Nb2Ag (P4/nmm)

This crystal was derived from Nb2Au (P4/nmm; itself a constructed crystal) by replacing Au by Ag.

How was it computed?
Structure relaxed by r2SCAN in our DFT code. Relaxed separately: PBEsol (our DFT code).

Computing times, on virtual CPUs of a shared AMD EPYC server
Method | k-points | One run
r2SCAN (our DFT code) | 11×11×4 | 38 s on 1 CPU
PBEsol (our DFT code) | 11×11×4 | 28 s on 1 CPU
r2SCAN+SOC (our DFT code) | 11×11×4 | 56 s on 2 CPUs
MS-PBEl (VASP) | 11×11×4 | not given
HSE06 (our DFT code) | 9×9×3 | 36 s on 4 CPUs
One run is the wall time to compute the 6-atom cell from scratch, at fixed geometry with those k-points, plus any analysis of its bands, orbitals and charges, which differs between methods.

The plasma energy is the unscreened one, from the bands' slopes on the Fermi surface, which was sampled on a fine grid of its own, and not on the k-mesh. It is not the plasmon's energy, which is shifted by transitions between bands. Among metals that have been measured, Drude fits to optical data mostly come within 10% of such values for simple and noble metals. They are up to about 40% lower for transition metals and their compounds, and lower still for strongly correlated ones. The mean over directions is a root mean square. The resistivity is only the part that phonons cause in a perfect, ordered crystal, by the Boltzmann equation with harmonic phonons and no thermal expansion. In tests, half of 74 compounds measured 1.1 to 2 times r2SCAN's value, or 1.2 to 2.1 times PBEsol's, in part from their defects. A quarter measured more, carbides often several times as much, and a few about a third less than was computed. The mean over directions is the inverse of the mean conductivity, and is near a polycrystal's value.

What does the calculation predict?
Property | Method and value
Formation energy (eV/atom) | r2SCAN gives 0.132, PBEsol gives 0.115
Volume per atom (Å³) | r2SCAN gives 17.80, PBEsol gives 17.31
Resistivity from phonons at 300 K (mean over directions), in μΩ cm | PBEsol gives 29.8
Drude plasma energy (mean over directions), in eV | r2SCAN gives 4.57, PBEsol gives 4.66

It has no band gap in r2SCAN, and the states at the Fermi level are mainly Nb d. It has none in HSE06 either.

What is known of its stability?
At 0 K, PBEsol finds no imaginary vibration in a supercell of 192 atoms. In r2SCAN it is unstable against its elements.

Where are the atoms?
The crystal is tetragonal (P4/nmm). Its primitive cell in POSCAR format:
Nb2Ag
1.0
3.3551 0 0
0 3.3551 0
0 0 9.4878
Nb Ag
4 2
Direct
0.5 0 0.0844
0 0.5 0.9156
0.5 0 0.7495
0 0.5 0.2505
0.5 0 0.4215
0 0.5 0.5785